Relaxed structures from a DFT study of GaEt3 adsorbed on a free sheet of graphene

They can include metastable forms and reference structures, such as a clean host or a free molecule. Learned potentials proposed many of the starting structures, and made any amorphous part.

A slab (C56GaH15), relaxed in r2SCAN+rVV10 with the first atom held:
72
Lattice="12.2736 0 0 -6.1368 10.6293 0 0 0 21" pbc="T T F"
C 0 0 5.001
C 2.455 0 5.001
C 4.91 0 4.998
C 7.364 0 4.994
C 9.819 0 4.995
C 0 1.417 4.999
C 2.455 1.417 4.997
C 4.91 1.417 4.996
C 7.364 1.417 4.99
C 9.819 1.417 4.998
C -1.227 2.125 5.007
C 1.228 2.126 4.994
C 3.682 2.126 4.995
C 6.137 2.126 4.992
C 8.591 2.126 4.988
C -1.227 3.543 5.013
C 1.228 3.543 4.994
C 3.683 3.543 4.991
C 6.137 3.543 4.988
C 8.591 3.543 4.987
C -2.456 4.253 5
C 0.001 4.253 5.001
C 2.455 4.252 4.988
C 4.91 4.252 4.99
C 7.364 4.252 4.984
C -2.455 5.67 4.99
C 0.001 5.67 4.987
C 2.455 5.669 4.985
C 4.91 5.669 4.991
C 7.364 5.669 4.986
C -3.682 6.378 4.987
C -1.227 6.378 4.985
C 1.228 6.378 4.984
C 3.682 6.378 4.991
C 6.137 6.378 4.992
C -3.682 7.795 4.994
C -1.227 7.795 4.989
C 1.228 7.795 4.989
C 3.682 7.795 4.995
C 6.137 7.795 4.998
C -4.91 8.504 5
C -2.455 8.504 4.995
C 0 8.504 4.992
C 2.455 8.503 4.994
C 4.909 8.504 4.999
C -4.909 9.921 5.002
C -2.455 9.921 5
C 0 9.921 4.995
C 2.455 9.921 4.995
C 4.91 9.921 4.998
H 10.927 0.544 7.595
H 8.836 2.595 7.648
H 1.453 4.958 7.58
H 8.51 5.16 7.576
H -0.93 5.96 7.649
H 0.723 2.095 7.656
Ga -1.214 3.555 8.415
H 7.195 4.335 8.407
C 8.27 4.54 8.443
C 1.035 5.475 8.447
H 1.396 6.508 8.412
H 6.157 10.442 8.428
C 11.585 0.647 8.461
C 0.008 2.007 8.482
C 9.109 3.263 8.472
C -0.491 5.389 8.474
H 10.96 0.507 9.346
H 1.475 5.007 9.331
H 8.453 5.156 9.327
H 0.617 2.115 9.388
H 8.897 2.683 9.379
H -0.887 5.862 9.381

A slab (C56GaH15), relaxed in r2SCAN+rVV10 with the first atom held:
72
Lattice="12.2736 0 0 -6.1368 10.6293 0 0 0 21" pbc="T T F"
C 0 0 5.001
C 2.456 0 5.009
C 4.91 0 5.026
C 7.365 0 5.032
C 9.819 0 5.011
C 0 1.417 5.007
C 2.456 1.418 5.012
C 4.91 1.417 5.027
C 7.365 1.417 5.032
C 9.819 1.417 5.016
C -1.227 2.126 5.016
C 1.228 2.127 5.01
C 3.683 2.127 5.019
C 6.137 2.126 5.034
C 8.592 2.126 5.029
C -1.226 3.543 5.026
C 1.228 3.544 5.015
C 3.683 3.544 5.019
C 6.137 3.543 5.035
C 8.592 3.543 5.034
C -2.454 4.252 5.033
C 0.001 4.252 5.026
C 2.455 4.252 5.016
C 4.91 4.252 5.03
C 7.365 4.252 5.037
C -2.454 5.669 5.033
C 0.001 5.669 5.033
C 2.455 5.669 5.028
C 4.91 5.669 5.032
C 7.365 5.669 5.034
C -3.681 6.378 5.029
C -1.227 6.378 5.033
C 1.228 6.378 5.034
C 3.683 6.378 5.032
C 6.137 6.378 5.032
C -3.681 7.795 5.016
C -1.227 7.795 5.027
C 1.228 7.795 5.036
C 3.683 7.795 5.03
C 6.138 7.795 5.023
C -4.908 8.503 5.014
C -2.454 8.503 5.014
C 0.001 8.504 5.033
C 2.455 8.504 5.032
C 4.91 8.504 5.021
C -4.909 9.92 5.007
C -2.454 9.92 5.014
C 0.001 9.921 5.033
C 2.455 9.921 5.026
C 4.909 9.921 5.008
H 3.635 0.648 7.657
H 10.535 0.581 7.671
H 0.099 2.796 7.664
H 2.631 3.363 7.68
H -3.293 8.807 7.672
H 6.149 9.297 7.653
H 1.638 4.624 8.403
H -1.699 9.025 8.388
H 3.796 9.719 8.388
C 3.148 0.168 8.514
Ga 1.25 0.704 8.5
C 0.76 2.615 8.52
C 1.947 3.578 8.505
C -2.758 9.286 8.495
C 5.974 9.956 8.512
C 4.549 10.507 8.494
H 10.458 0.422 9.414
H 3.624 0.621 9.392
H 0.129 2.794 9.399
H 2.533 3.501 9.424
H -3.116 8.817 9.414
H 6.131 9.315 9.388

A slab (C56GaH15), relaxed in r2SCAN+rVV10 with the first atom held:
72
Lattice="12.2736 0 0 -6.1368 10.6293 0 0 0 21" pbc="T T F"
C 0 0 5.001
C 2.454 0 5.002
C 4.909 0 4.99
C 7.364 0 4.975
C 9.818 0 4.983
C 0 1.417 4.997
C 2.455 1.417 4.997
C 4.909 1.417 4.99
C 7.363 1.417 4.977
C 9.818 1.417 4.985
C -1.228 2.126 4.991
C 1.227 2.126 4.992
C 3.682 2.126 4.994
C 6.136 2.126 4.982
C 8.591 2.126 4.978
C -1.227 3.544 4.98
C 1.227 3.544 4.981
C 3.682 3.543 4.993
C 6.137 3.543 4.986
C 8.591 3.543 4.975
C -2.455 4.252 4.973
C 0 4.253 4.972
C 2.454 4.252 4.987
C 4.909 4.252 4.994
C 7.364 4.252 4.983
C -2.455 5.67 4.976
C 0 5.67 4.967
C 2.454 5.669 4.987
C 4.909 5.669 4.999
C 7.364 5.669 4.994
C -3.682 6.378 4.99
C -1.227 6.378 4.972
C 1.227 6.378 4.977
C 3.682 6.378 4.995
C 6.137 6.378 5.001
C -3.682 7.795 4.997
C -1.227 7.795 4.982
C 1.227 7.795 4.98
C 3.682 7.795 4.993
C 6.137 7.795 5.003
C -4.91 8.504 5.003
C -2.455 8.504 4.993
C 0 8.504 4.981
C 2.454 8.504 4.983
C 4.909 8.504 4.999
C -4.909 9.921 5.004
C -2.455 9.921 4.997
C 0 9.921 4.982
C 2.454 9.921 4.976
C 4.909 9.921 4.994
H 8.374 0.445 7.591
H 10.96 0.383 7.63
H 7.349 2.732 7.568
H 0.552 3.136 7.621
H 9.058 4.663 7.647
H -0.552 5.477 7.674
C 8.965 0.1 8.441
Ga 10.461 2.714 8.427
C 7.51 3.364 8.444
H 6.74 4.143 8.425
H 1.034 5.451 8.438
H 2.88 9.637 8.378
C 10.351 0.743 8.468
C -0.01 3.521 8.479
C 8.92 3.951 8.47
C 0.017 5.049 8.503
H 8.394 0.345 9.339
H 7.319 2.74 9.319
H 10.902 0.424 9.362
H 0.509 3.114 9.355
H 9.06 4.556 9.376
H -0.427 5.441 9.422
